Relaxed point defects in AgAu2Al3O6 (C2/m)

Each is one defect in a periodic cell, named by the atoms that it adds and removes. Nearby atoms may have rearranged, and its site needn't be the most stable one. Unless it was free, the lattice is the bulk crystal's, which may come from another functional.

Al in place of one Ag atom (Ag6Al22Au14O42, charge +1, atomic moments summing to 0.8 μB), loosely relaxed in r2SCAN:
84
Lattice="-5.8628 -4.3408 -6.1295 7.5157 -7.2347 0.013 -1.6529 -8.6817 6.1164" pbc="T T T"
O 1.679 -11.572 -4.164
O -0.858 -10.121 -4.061
O -0.86 -7.228 -4.062
O -3.358 -8.679 -4.008
O 1.677 -8.67 -3.968
O -5.834 -7.242 -3.984
O -3.365 -5.783 -4.017
Al 0.818 -13.035 -3.088
Al -1.665 -11.574 -3.085
Al 3.319 -11.572 -3.069
Al 0.816 -10.111 -3.084
Al -1.671 -8.672 -3.075
Al 0.822 -7.228 -3.055
Al -1.667 -5.784 -3.083
Al -4.195 -10.123 -3.046
Al 3.313 -8.679 -3.04
Al -4.2 -7.23 -3.049
O -0.033 -14.47 -2.162
O 0.009 -11.574 -2.205
O -0.032 -8.677 -2.155
O -0.031 -5.784 -2.156
O -2.503 -13.021 -2.125
O 2.481 -12.989 -2.107
O -5.01 -11.571 -2.068
O 2.485 -10.153 -2.105
O -2.502 -10.131 -2.115
O -5.009 -8.674 -2.068
O 5.009 -8.686 -2.106
O -2.513 -7.224 -2.118
O 2.509 -7.239 -2.056
O -2.511 -4.336 -2.13
Ag -0.006 -17.372 -0.001
Au -2.514 -15.905 -0.031
Au 2.487 -15.916 0.031
Ag -0.007 -14.468 -0.006
Au -5.096 -14.436 0.008
Au -2.512 -13.012 -0.032
Au 2.483 -13.013 0.004
Au -5.098 -11.603 0.011
Ag 0 -11.573 -0.023
Au -2.501 -10.137 -0.008
Au 2.502 -10.125 0.004
Ag -0.002 -8.682 0.018
Au 5.098 -8.654 -0.014
Au -2.485 -7.24 -0.008
Au 2.509 -7.239 0.028
Ag 0.005 -5.786 0.001
Au 5.098 -5.815 -0.013
Au -2.492 -4.338 -0.035
Au 2.513 -4.349 0.027
Ag 0.002 -2.884 -0.004
O 2.509 -15.919 2.125
O -2.511 -13.016 2.052
O 2.511 -13.031 2.114
O -5.012 -11.569 2.102
O 5.007 -11.581 2.063
O -2.488 -10.102 2.101
O 2.5 -10.123 2.111
O 5.008 -8.684 2.064
O -2.483 -7.266 2.103
O 2.501 -7.234 2.121
O 0.03 -14.471 2.151
O 0.031 -11.578 2.151
O -0.011 -8.68 2.201
O 0.031 -5.785 2.157
Al 4.198 -13.025 3.045
Al -3.316 -11.576 3.036
Al 4.193 -10.132 3.041
Al 1.665 -14.472 3.078
Al -0.824 -13.026 3.051
Al 1.669 -11.582 3.07
Al -0.818 -10.144 3.079
Al -3.321 -8.683 3.064
Al 1.663 -8.681 3.081
Al -0.82 -7.22 3.083
Al -0.827 -4.34 3.056
O 3.362 -14.472 4.013
O 5.833 -13.013 3.979
O -1.679 -11.585 3.963
O 3.356 -11.576 4.004
O 0.859 -13.026 4.058
O 0.855 -10.134 4.057
O -1.681 -8.683 4.159
Al -1.653 -8.681 6.114

Al in place of one Au atom (Ag7Al22Au13O42, charge +2), relaxed in r2SCAN:
84
Lattice="-5.8628 -4.3408 -6.1295 7.5157 -7.2347 0.013 -1.6529 -8.6817 6.1164" pbc="T T T"
O -0.854 -10.126 -4.054
O -0.854 -7.221 -4.097
O 1.675 -11.573 -3.964
O -3.354 -8.696 -4.009
O 1.687 -8.673 -3.973
O -5.838 -7.234 -3.981
O -3.36 -5.791 -4.033
Al 0.832 -13.023 -3.053
Al -1.659 -11.57 -3.051
Al 0.832 -10.117 -3.059
Al -1.662 -8.68 -3.09
Al 0.833 -7.221 -3.072
Al -1.672 -5.789 -3.117
Al 3.313 -11.573 -3.034
Al -4.2 -10.136 -3.047
Al 3.315 -8.668 -3.024
Al -4.201 -7.245 -3.049
O -0.029 -8.66 -2.166
O -0.042 -5.747 -2.228
O -2.477 -4.343 -2.173
O -0.022 -14.473 -2.131
O 2.519 -13.023 -2.062
O -5.011 -11.588 -2.052
O -0.025 -11.57 -2.13
O -2.499 -10.139 -2.098
O 2.512 -10.124 -2.053
O -5.006 -8.691 -2.065
O 5.015 -8.683 -2.11
O -2.497 -7.237 -2.137
O 2.499 -7.214 -2.055
O -2.526 -13.024 -1.883
Ag 0.009 -17.367 -0.005
Au 2.486 -15.911 0.031
Au -2.477 -15.85 -0.035
Au -5.006 -14.469 0.008
Ag -0.008 -14.431 -0.006
Al -2.727 -13.02 -0.031
Au 2.509 -13.012 0.028
Au -5.002 -11.59 0.014
Ag 0.002 -11.592 -0.005
Au -2.476 -10.196 -0.032
Au 2.502 -10.12 0.049
Ag 0.008 -8.679 -0.007
Au 5.014 -8.68 0.006
Au -2.482 -7.255 -0.042
Au 2.493 -7.237 0.049
Ag 7.501 -7.241 0.01
Ag 0.001 -5.79 -0.032
Au 5.025 -5.77 -0.01
Au -2.471 -4.344 -0.049
Au 2.481 -4.347 0.025
Ag -0.006 -2.898 -0.029
O -2.537 -13.019 1.808
O -2.513 -10.14 2.025
O -2.505 -7.248 2.044
O 2.506 -15.91 2.121
O 0.043 -14.455 2.121
O 2.52 -13.007 2.127
O -5.015 -11.571 2.092
O 0.045 -11.569 2.126
O 5.015 -11.574 2.069
O 4.977 -8.679 2.126
O 2.526 -10.102 2.172
O 0.033 -8.69 2.154
O 2.524 -7.267 2.173
O 0.038 -5.805 2.151
Al -0.807 -13.018 3.02
Al 4.211 -13.027 3.04
Al -3.33 -11.57 3.007
Al -0.833 -10.133 3.038
Al -3.324 -8.679 3.036
Al -0.832 -7.244 3.046
Al -0.819 -4.352 3.049
Al 1.675 -14.46 3.084
Al 1.677 -11.575 3.082
Al 4.209 -10.135 3.075
Al 1.655 -8.686 3.098
O -1.694 -11.607 3.896
O 3.365 -14.459 4.015
O 5.84 -13.033 3.978
O 3.372 -11.564 4.031
O -1.686 -8.702 3.956
O 0.854 -13.011 4.054
O 0.846 -10.138 4.069

Al in place of one Au atom (Ag7Al22Au13O42, charge +1, atomic moments summing to 0.7 μB), loosely relaxed in r2SCAN:
84
Lattice="-5.8628 -4.3408 -6.1295 7.5157 -7.2347 0.013 -1.6529 -8.6817 6.1164" pbc="T T T"
O -0.856 -10.126 -4.062
O -0.853 -7.228 -4.076
O 1.681 -11.575 -3.968
O -3.358 -8.685 -4.01
O 1.685 -8.679 -3.97
O -5.833 -7.232 -3.984
O -3.359 -5.788 -4.017
Al 0.827 -13.022 -3.062
Al -1.669 -11.579 -3.063
Al 0.827 -10.125 -3.063
Al -1.664 -8.68 -3.089
Al 0.829 -7.228 -3.065
Al -1.666 -5.781 -3.108
Al 3.315 -11.574 -3.033
Al -4.199 -10.131 -3.048
Al 3.316 -8.677 -3.029
Al -4.2 -7.238 -3.049
O -0.024 -14.471 -2.154
O -0.027 -11.572 -2.155
O -0.029 -8.674 -2.163
O -0.039 -5.764 -2.196
O 2.509 -13.023 -2.061
O -5.01 -11.58 -2.061
O -2.502 -10.133 -2.117
O 2.506 -10.128 -2.056
O -5.01 -8.684 -2.069
O 5.014 -8.683 -2.113
O -2.5 -7.235 -2.131
O 2.502 -7.228 -2.057
O -2.489 -4.341 -2.147
O -2.524 -13.023 -1.983
Ag 0.01 -17.36 -0.005
Au 2.484 -15.921 0.028
Au -2.479 -15.82 -0.034
Au -4.965 -14.447 0.013
Ag -0.036 -14.424 -0.007
Al -2.557 -13.02 -0.024
Au 2.486 -13.021 0.027
Au -4.968 -11.605 0.015
Ag -0.036 -11.615 -0.006
Au -2.485 -10.225 -0.032
Au 2.479 -10.13 0.038
Ag -0.001 -8.693 -0.003
Au 5.017 -8.676 -0.008
Au -2.49 -7.267 -0.038
Au 2.496 -7.241 0.039
Ag -0.001 -5.788 -0.019
Au 5.026 -5.759 -0.016
Au -2.491 -4.345 -0.039
Au 2.5 -4.328 0.024
Ag 0.006 -2.889 -0.019
O -2.535 -13.019 1.909
O -2.508 -10.134 2.043
O -2.506 -7.242 2.047
O 2.504 -15.914 2.121
O 0.036 -14.464 2.142
O 2.508 -13.016 2.123
O -5.015 -11.574 2.101
O 0.037 -11.57 2.145
O 5.009 -11.574 2.068
O 2.513 -10.114 2.146
O 4.986 -8.679 2.094
O 2.512 -7.25 2.148
O 0.033 -8.684 2.156
O 0.033 -5.794 2.152
Al -0.825 -13.02 3.029
Al 4.202 -13.023 3.04
Al -3.321 -11.579 3.012
Al -0.828 -10.13 3.049
Al -3.32 -8.682 3.033
Al -0.825 -4.344 3.049
Al 1.668 -14.465 3.084
Al 1.668 -11.575 3.082
Al 4.197 -10.124 3.065
Al 1.666 -8.683 3.096
Al -0.828 -7.238 3.051
O -1.69 -11.594 3.926
O 3.362 -14.463 4.01
O 5.835 -13.027 3.974
O 3.364 -11.569 4.013
O -1.684 -8.69 3.958
O 0.851 -13.017 4.057
O 0.85 -10.131 4.065
Ag -1.651 -8.682 6.112

Au in place of one O atom (Ag7Al21Au15O41, charge +1), loosely relaxed in r2SCAN:
84
Lattice="-5.8628 -4.3408 -6.1295 7.5157 -7.2347 0.013 -1.6529 -8.6817 6.1164" pbc="T T T"
Au 1.329 -11.545 -4.58
O -0.924 -10.085 -4.016
O -3.405 -8.678 -4.002
O -0.87 -7.223 -4.038
O -3.361 -5.794 -3.969
O 1.631 -8.63 -3.895
O -5.891 -7.276 -3.921
Al -1.697 -11.576 -3.081
Al -1.728 -8.65 -3.084
Al -1.682 -5.776 -3.061
Al 3.354 -11.568 -2.984
Al -4.221 -10.137 -3.042
Al 3.286 -8.665 -3.018
Al -4.238 -7.24 -3.05
Al 0.796 -7.181 -3.033
Al 0.735 -13.166 -2.883
Al 0.742 -9.973 -2.866
O -0.021 -11.568 -2.157
O -0.094 -14.554 -2.072
O -2.517 -13.024 -2.091
O 2.449 -12.992 -2.073
O -5.021 -11.579 -2.08
O -2.527 -10.117 -2.128
O 2.454 -10.145 -2.057
O -5.038 -8.696 -2.062
O 4.989 -8.66 -2.114
O -0.112 -8.594 -2.09
O -2.55 -7.224 -2.13
O -0.061 -5.759 -2.132
O -2.514 -4.326 -2.088
O 2.484 -7.221 -2.027
Au -2.487 -10.107 -0.066
Au -2.536 -7.204 -0.069
Ag 0.012 -17.475 0.023
Au -2.448 -15.97 -0.007
Au 2.444 -15.899 0.023
Au -2.478 -13.022 -0.001
Au 2.454 -13.009 0.047
Ag -0.013 -11.579 0.01
Au 5.012 -11.552 0.019
Au -4.915 -11.496 0.046
Au 5.039 -8.668 0.002
Ag -0.018 -8.646 0.022
Au 2.482 -7.24 0.049
Ag -0.026 -5.756 0.001
Au 5.031 -5.812 -0.01
Au 2.464 -4.373 0.042
Ag 0.004 -2.837 0.024
Au -4.858 -14.592 0.056
Ag -0.025 -14.506 0.068
Au 2.475 -10.13 0.056
O -2.567 -10.168 1.984
O -2.577 -7.189 1.978
O 2.438 -15.908 2.111
O -2.529 -13.019 2.083
O 2.464 -13.018 2.145
O -5.027 -11.559 2.148
O 4.982 -11.578 2.098
O 0.065 -8.689 2.124
O 4.947 -8.726 2.132
O 2.493 -7.24 2.135
O 0.015 -5.791 2.139
O 0.001 -14.445 2.193
O 0.013 -11.588 2.152
O 2.488 -10.145 2.151
Al -0.864 -10.146 2.931
Al -0.865 -7.225 2.938
Al 4.115 -15.912 2.953
Al 4.163 -13.034 3.049
Al 1.634 -14.455 3.11
Al -0.856 -13.002 3.085
Al -3.338 -11.561 3.051
Al 1.64 -11.582 3.101
Al 6.653 -11.626 3.093
Al 4.144 -10.162 3.081
Al 1.663 -8.688 3.099
O -1.766 -8.676 3.671
O 3.338 -14.484 3.994
O 5.811 -13.078 3.957
O 3.335 -11.605 4.032
O -1.7 -11.533 3.952
O 0.822 -13.015 4.083
O 0.849 -10.136 4.056
Ag -0.948 -8.779 5.47

Au in place of one O atom (Ag7Al21Au15O41, charge -1), loosely relaxed in r2SCAN:
84
Lattice="-5.8628 -4.3408 -6.1295 7.5157 -7.2347 0.013 -1.6529 -8.6817 6.1164" pbc="T T T"
O -0.869 -10.088 -4.11
O 1.681 -11.579 -3.972
O 1.638 -8.674 -3.966
O -3.39 -8.644 -3.958
O -5.84 -7.254 -3.933
O -0.885 -7.26 -3.946
O -3.408 -5.811 -3.925
Al -1.675 -11.54 -3.269
Al 0.802 -13.022 -3.073
Al 0.801 -10.139 -3.075
Al -1.694 -8.695 -3.053
Al 3.277 -8.684 -3.066
Al 0.794 -15.908 -3.014
Al 3.287 -11.579 -3.033
Al -4.225 -10.115 -3.041
Al -4.238 -7.234 -3.002
Al 0.792 -7.243 -3.026
Al -1.725 -5.837 -2.872
O -2.557 -13.009 -2.709
O -0.078 -11.578 -2.25
O -0.083 -14.459 -2.22
O -2.524 -10.16 -2.177
O -5.007 -11.585 -2.101
O 2.463 -10.124 -2.093
O -0.049 -8.724 -2.141
O 4.956 -8.644 -2.113
O 2.502 -7.273 -2.072
O 2.451 -13.02 -2.032
O -5.041 -8.687 -2.035
O -2.558 -7.273 -2.035
O -0.037 -5.825 -2.011
O -2.59 -4.331 -2.021
Au -2.211 -13.058 -0.739
Au 2.423 -10.158 -0.051
Au 5.034 -8.662 -0.076
Ag -0.015 -17.352 0.016
Au 2.476 -15.939 0.05
Au -2.488 -15.836 0.008
Ag 0.003 -14.476 0.047
Au -4.966 -14.428 0.049
Ag -7.496 -13.009 -0.002
Au -4.986 -11.594 0.021
Ag -0.019 -11.605 0.038
Au 4.977 -11.591 0.033
Au -2.499 -10.218 -0.008
Ag -0.05 -8.713 -0.008
Au -2.521 -7.278 0.039
Au 2.443 -7.211 -0.039
Au 5.019 -5.743 -0.043
Au 2.444 -13.044 0.052
Ag -0.026 -5.793 0.102
Au 2.499 -4.297 0.098
Ag 0.018 -2.867 0.093
Au -2.503 -13.041 1.623
O 5.11 -8.69 1.933
O 2.411 -10.242 1.98
O 2.396 -7.103 1.984
O 2.492 -15.919 2.129
O 2.47 -13.058 2.144
O -5.065 -11.564 2.14
O 5.001 -11.621 2.074
O -2.51 -10.096 2.136
O -0.045 -8.67 2.137
O -2.526 -7.223 2.103
O -0.023 -5.764 2.213
O 0.018 -14.478 2.275
O 0.005 -11.578 2.28
Al 4.184 -10.157 2.873
Al 1.597 -8.672 2.923
Al -3.327 -8.671 3.038
Al 1.655 -14.486 3.101
Al 4.162 -13.018 3.074
Al 1.654 -11.57 3.093
Al -0.844 -10.126 3.108
Al -0.851 -7.22 3.1
Al -3.366 -11.533 3.211
Al -0.776 -13.022 3.28
O 3.338 -11.551 3.95
O 3.341 -14.474 4.008
O 5.795 -13.014 4.011
O 0.88 -10.076 4.047
O -1.692 -8.658 3.994
O 0.891 -13.024 4.14
O -1.694 -11.533 4.102

Au in place of one O atom (Ag7Al21Au15O41, charge -3, atomic moments summing to 1.7 μB), loosely relaxed in r2SCAN:
84
Lattice="-5.8628 -4.3408 -6.1295 7.5157 -7.2347 0.013 -1.6529 -8.6817 6.1164" pbc="T T T"
O -0.82 -10.096 -4.117
O -3.376 -8.621 -3.961
O 1.715 -11.59 -3.942
O 1.667 -8.686 -3.948
O -5.813 -7.241 -3.916
O -0.878 -7.274 -3.823
O -3.38 -5.822 -3.752
Al -1.659 -11.54 -3.273
Al 0.822 -13.023 -3.058
Al 0.828 -10.155 -3.074
Al -4.202 -10.116 -3.084
Al 0.813 -15.899 -3.018
Al 3.323 -11.584 -2.986
Al -1.678 -8.712 -3.033
Al 3.305 -8.69 -3.041
Al 0.803 -7.258 -3.012
Al -4.217 -7.238 -2.959
Al -1.717 -5.871 -2.82
O -2.543 -13.009 -2.728
O -0.067 -11.584 -2.252
O -2.51 -10.176 -2.265
O -0.072 -14.457 -2.225
O -4.989 -11.578 -2.22
O 2.466 -10.132 -2.075
O -0.014 -8.765 -2.121
O 4.976 -8.613 -2.053
O 2.518 -7.273 -2.076
O 2.429 -13.027 -1.981
O -5.031 -8.701 -2.041
O -2.545 -7.328 -1.96
O -0.002 -5.82 -1.983
O -2.535 -4.318 -1.964
Au -2.369 -13.07 -0.721
Au 2.433 -10.163 -0.072
Au 2.473 -7.202 -0.068
Ag 0.01 -17.345 0.017
Au -2.466 -15.807 0.024
Ag -0.039 -14.479 0.042
Au -4.906 -14.401 0.049
Ag -7.405 -12.994 0.012
Au -4.94 -11.642 0.017
Ag -0.067 -11.648 0.009
Au -2.507 -10.294 0.01
Au -5.018 -8.751 0.046
Ag -0.062 -8.752 -0.028
Au 5.081 -8.632 -0.044
Au 5.051 -5.708 -0.042
Au 2.429 -13.067 0.064
Au 5.023 -11.582 0.057
Au -2.516 -7.312 0.081
Ag 0.008 -5.779 0.099
Au 2.544 -4.246 0.083
Ag 0.096 -2.818 0.106
Au -2.525 -13.067 1.643
O 2.443 -10.231 1.917
O 5.144 -8.689 1.942
O 2.425 -7.107 1.927
O 2.476 -13.085 2.12
O 5.044 -11.613 2.063
O -0.057 -8.647 2.068
O -2.517 -7.216 2.118
O 2.517 -15.927 2.154
O 0.005 -11.609 2.228
O -2.5 -10.089 2.235
O -0.012 -5.731 2.178
O 0.03 -14.499 2.278
O -5.024 -11.564 2.257
Al 4.196 -10.159 2.87
Al 1.605 -8.669 2.866
Al 1.661 -11.559 3.041
Al 1.668 -14.486 3.097
Al 4.176 -13.004 3.063
Al -0.816 -10.12 3.089
Al -3.3 -8.662 3.079
Al -0.822 -7.207 3.08
Al -3.339 -11.509 3.242
Al -0.764 -13.025 3.262
O 3.343 -11.546 3.836
O 0.89 -10.07 3.883
O 3.355 -14.456 4.012
O 5.818 -13.005 3.995
O -1.651 -8.624 3.999
O 0.913 -13.02 4.113
O -1.647 -11.541 4.114

Au in place of one O atom (Ag7Al21Au15O41, charge -2, atomic moments summing to 0.9 μB), loosely relaxed in r2SCAN:
84
Lattice="-5.8628 -4.3408 -6.1295 7.5157 -7.2347 0.013 -1.6529 -8.6817 6.1164" pbc="T T T"
O -0.83 -10.094 -4.112
O -3.37 -8.633 -3.975
O 1.707 -11.58 -3.944
O 1.664 -8.684 -3.949
O -0.868 -7.269 -3.928
O -5.82 -7.24 -3.932
O -3.385 -5.811 -3.881
Al -1.656 -11.537 -3.267
Al 0.825 -13.019 -3.058
Al -4.209 -10.119 -3.079
Al 0.822 -10.146 -3.065
Al -1.678 -8.704 -3.056
Al 0.816 -15.902 -3.02
Al 3.314 -11.578 -2.995
Al 3.303 -8.69 -3.036
Al 0.811 -7.252 -3.03
Al -4.217 -7.236 -2.996
Al -1.706 -5.85 -2.863
O -2.541 -13.006 -2.719
O -0.063 -14.459 -2.217
O -4.989 -11.586 -2.23
O -0.067 -11.581 -2.234
O -2.51 -10.163 -2.219
O 2.454 -10.128 -2.054
O -5.023 -8.692 -2.059
O -0.033 -8.731 -2.14
O 4.988 -8.618 -2.063
O 2.517 -7.273 -2.075
O 2.464 -13.027 -2.012
O -2.537 -7.294 -2.026
O -0.011 -5.838 -2.009
O -2.552 -4.356 -1.978
Au -2.32 -13.055 -0.721
Au 2.469 -7.206 -0.058
Ag 0.035 -17.36 0.016
Au -2.467 -15.828 0.014
Ag -0.026 -14.467 0.043
Ag -7.432 -12.982 0.009
Au -4.938 -11.619 0.023
Ag -0.053 -11.633 0.032
Au -2.502 -10.242 -0.004
Au 2.421 -10.175 -0.033
Ag -0.052 -8.737 -0.026
Au 5.076 -8.648 -0.045
Au -2.512 -7.292 0.044
Au 5.055 -5.731 -0.04
Au 2.49 -15.965 0.05
Au -4.935 -14.396 0.05
Au 2.444 -13.065 0.062
Au 5.001 -11.599 0.055
Ag -0.005 -5.796 0.083
Au 2.521 -4.283 0.085
Ag 0.053 -2.846 0.099
Au -2.506 -13.027 1.647
O 2.441 -7.101 1.943
O 2.435 -10.247 1.98
O 5.14 -8.688 1.953
O 2.487 -13.063 2.146
O 5.017 -11.611 2.08
O -0.04 -8.692 2.091
O -2.51 -7.221 2.103
O 2.519 -15.924 2.155
O -2.497 -10.1 2.182
O -0.016 -5.736 2.169
O 0.04 -14.488 2.273
O -5.03 -11.568 2.278
O 0.017 -11.592 2.263
Al 4.202 -10.155 2.891
Al 1.607 -8.67 2.894
Al 1.676 -14.49 3.098
Al 4.183 -13.014 3.076
Al 1.666 -11.57 3.085
Al -0.825 -10.128 3.103
Al -3.3 -8.668 3.057
Al -0.82 -7.218 3.073
Al -3.356 -11.523 3.244
Al -0.764 -13.03 3.269
O 3.35 -11.552 3.938
O 3.363 -14.464 4.014
O 5.822 -13.012 3.995
O 0.891 -10.082 4.007
O -1.657 -8.645 3.991
O 0.906 -13.026 4.129
O -1.663 -11.542 4.116

Au in place of one O atom (Ag7Al21Au15O41, charge -4, atomic moments summing to 0.9 μB), loosely relaxed in r2SCAN:
84
Lattice="-5.8628 -4.3408 -6.1295 7.5157 -7.2347 0.013 -1.6529 -8.6817 6.1164" pbc="T T T"
O -0.798 -10.093 -4.124
O -3.376 -8.608 -3.99
O 1.719 -11.588 -3.913
O 1.67 -8.686 -3.939
O -5.817 -7.216 -3.918
O -0.89 -7.273 -3.816
O -3.381 -5.819 -3.715
O -3.36 -2.876 -3.708
Al -1.668 -11.532 -3.281
Al 0.828 -10.153 -3.069
Al -4.207 -10.12 -3.13
Al 0.817 -15.889 -3.027
Al 0.82 -13.013 -3.046
Al 3.329 -11.575 -2.954
Al -1.684 -8.717 -3.044
Al 3.306 -8.685 -3.013
Al 0.798 -7.258 -3.029
Al -4.222 -7.241 -2.962
Al -1.722 -5.877 -2.814
O -2.566 -12.992 -2.728
O -2.517 -10.173 -2.32
O -0.07 -14.455 -2.228
O -0.083 -11.576 -2.247
O -0.022 -8.763 -2.133
O -5.028 -8.705 -2.082
O 2.505 -7.266 -2.089
O 2.421 -13.032 -1.971
O 2.424 -10.13 -2.043
O 4.989 -8.569 -2
O -2.549 -7.351 -1.966
O 0.002 -5.828 -2.004
O -2.515 -4.353 -1.922
Au -2.347 -13.116 -0.719
Au 2.418 -10.167 -0.051
Ag -0.091 -8.778 -0.051
Au 2.479 -7.195 -0.09
Ag 0.061 -17.377 0.011
Au -2.439 -15.805 0.031
Ag -0.015 -14.507 0.038
Ag -7.345 -12.98 0.02
Au -4.891 -11.665 0.016
Ag -0.073 -11.673 0.007
Au -2.522 -10.344 0.011
Au -4.999 -8.814 0.042
Au 5.101 -8.618 -0.007
Au 5.074 -5.694 -0.042
Au -4.869 -14.377 0.054
Au 2.425 -13.089 0.073
Au 5.021 -11.593 0.085
Au -2.526 -7.338 0.076
Ag 0.01 -5.781 0.067
Au 2.555 -4.226 0.062
Ag 0.116 -2.801 0.108
Au -2.584 -13.032 1.65
O 2.448 -10.227 1.934
O 2.458 -7.107 1.887
O -0.088 -8.679 2.027
O 5.14 -8.683 1.974
O 2.474 -13.086 2.125
O 5.035 -11.597 2.084
O -2.526 -7.209 2.117
O -0.031 -5.696 2.129
O 2.525 -15.924 2.185
O -0.003 -11.625 2.22
O 0.03 -14.494 2.273
O -2.515 -10.094 2.285
Al 1.582 -8.663 2.842
Al 4.185 -10.15 2.89
Al 1.653 -11.553 3.038
Al -0.819 -7.201 3.049
Al 4.22 -15.889 3.11
Al 1.669 -14.487 3.09
Al 4.177 -12.993 3.069
Al -0.83 -10.122 3.084
Al -0.78 -13.03 3.236
Al -3.357 -11.494 3.29
O 3.33 -11.546 3.832
O 0.867 -7.236 3.771
O 0.873 -10.069 3.853
O 3.357 -14.434 4.017
O 5.826 -12.997 3.976
O -1.639 -8.603 3.992
O 0.904 -13.019 4.1
O -1.639 -11.554 4.125
